Relaxed structures: LaOBr on BiBrTe

In the stack, the two sheets are strained by up to about 3% to share a cell.

The stack (Bi12Br36La24O24Te12), relaxed in r2SCAN+rVV10:
108
Lattice="12.8171 0 0 -4.698 15.098 0 0 0 26.916" pbc="T T F"
Br 2.13 1.265 7.012
Br 6.406 1.276 7.017
Br 10.672 1.275 7.018
Br -0.116 5.051 7.012
Br 4.162 5.056 7.014
Br 8.424 5.062 7.015
Br -2.371 8.826 7.021
Br 1.909 8.824 7.021
Br 6.17 8.836 7.022
Br -0.332 12.584 7.021
Br 3.939 12.6 7.025
Br 8.206 12.592 7.024
Bi 0.001 0 8.825
Bi 4.277 -0.001 8.824
Bi 8.546 0 8.839
Bi 2.032 3.776 8.807
Bi 6.305 3.775 8.827
Bi 10.569 3.776 8.817
Bi 4.063 7.549 8.834
Bi 8.329 7.55 8.831
Bi -0.213 7.551 8.822
Bi -2.453 11.324 8.834
Bi 1.821 11.324 8.84
Bi 6.092 11.323 8.845
Te -0.091 2.51 10.535
Te 4.183 2.487 10.549
Te 1.925 6.257 10.548
Te 8.453 2.506 10.567
Te 6.2 6.268 10.574
Te 10.465 6.28 10.55
Te -0.311 10.043 10.57
Te 3.962 10.041 10.587
Te 8.233 10.053 10.58
Te -2.538 13.83 10.561
Te 1.73 13.819 10.577
Te 6.002 13.833 10.579
Br 8.657 0.786 14.163
Br -0.282 2.043 14.213
Br 3.589 3.334 14.192
Br 7.487 4.571 14.154
Br -1.43 5.82 14.19
Br 2.442 7.108 14.196
Br 6.311 8.352 14.155
Br -2.618 9.599 14.158
Br 1.264 10.873 14.163
Br 5.131 12.116 14.162
Br -3.819 13.372 14.178
Br 0.065 14.648 14.158
La 2.25 0.798 15.811
La 6.132 2.056 15.806
La 10.01 3.313 15.811
La 1.076 4.575 15.815
La 4.959 5.833 15.808
La 8.836 7.091 15.806
La -0.097 8.35 15.807
La 3.785 9.607 15.804
La 7.662 10.863 15.804
La -1.273 12.123 15.804
La 2.608 13.379 15.803
La 6.486 14.634 15.809
O 0.31 0.167 17.043
O 4.192 1.427 17.04
O 8.071 2.686 17.039
O -0.866 3.945 17.044
O 3.018 5.205 17.045
O 6.899 6.461 17.039
O -2.04 7.721 17.037
O 1.842 8.98 17.04
O 5.724 10.235 17.039
O -3.213 11.493 17.035
O 0.667 12.752 17.037
O 4.546 14.008 17.041
O 6.719 0.17 17.061
O 10.596 1.426 17.067
O 1.663 2.686 17.069
O 5.547 3.944 17.063
O 9.423 5.203 17.064
O 0.489 6.464 17.068
O 4.373 7.72 17.066
O 8.251 8.977 17.063
O -0.685 10.237 17.062
O 3.196 11.494 17.063
O 7.075 12.749 17.066
O -1.86 14.009 17.063
La 8.659 0.798 18.303
La -0.279 2.056 18.302
La 3.604 3.315 18.302
La 7.485 4.574 18.303
La -1.453 5.834 18.302
La 2.43 7.091 18.302
La 6.311 8.349 18.303
La -2.626 9.608 18.3
La 1.256 10.865 18.3
La 5.135 12.122 18.302
La -3.801 13.38 18.301
La 0.081 14.638 18.302
Br 2.249 0.799 19.933
Br 6.132 2.058 19.934
Br 10.013 3.317 19.934
Br 1.074 4.574 19.933
Br 4.958 5.832 19.935
Br 8.839 7.091 19.934
Br -0.101 8.349 19.934
Br 3.783 9.607 19.935
Br 7.665 10.865 19.934
Br -1.275 12.123 19.933
Br 2.607 13.382 19.935
Br 6.489 14.639 19.934
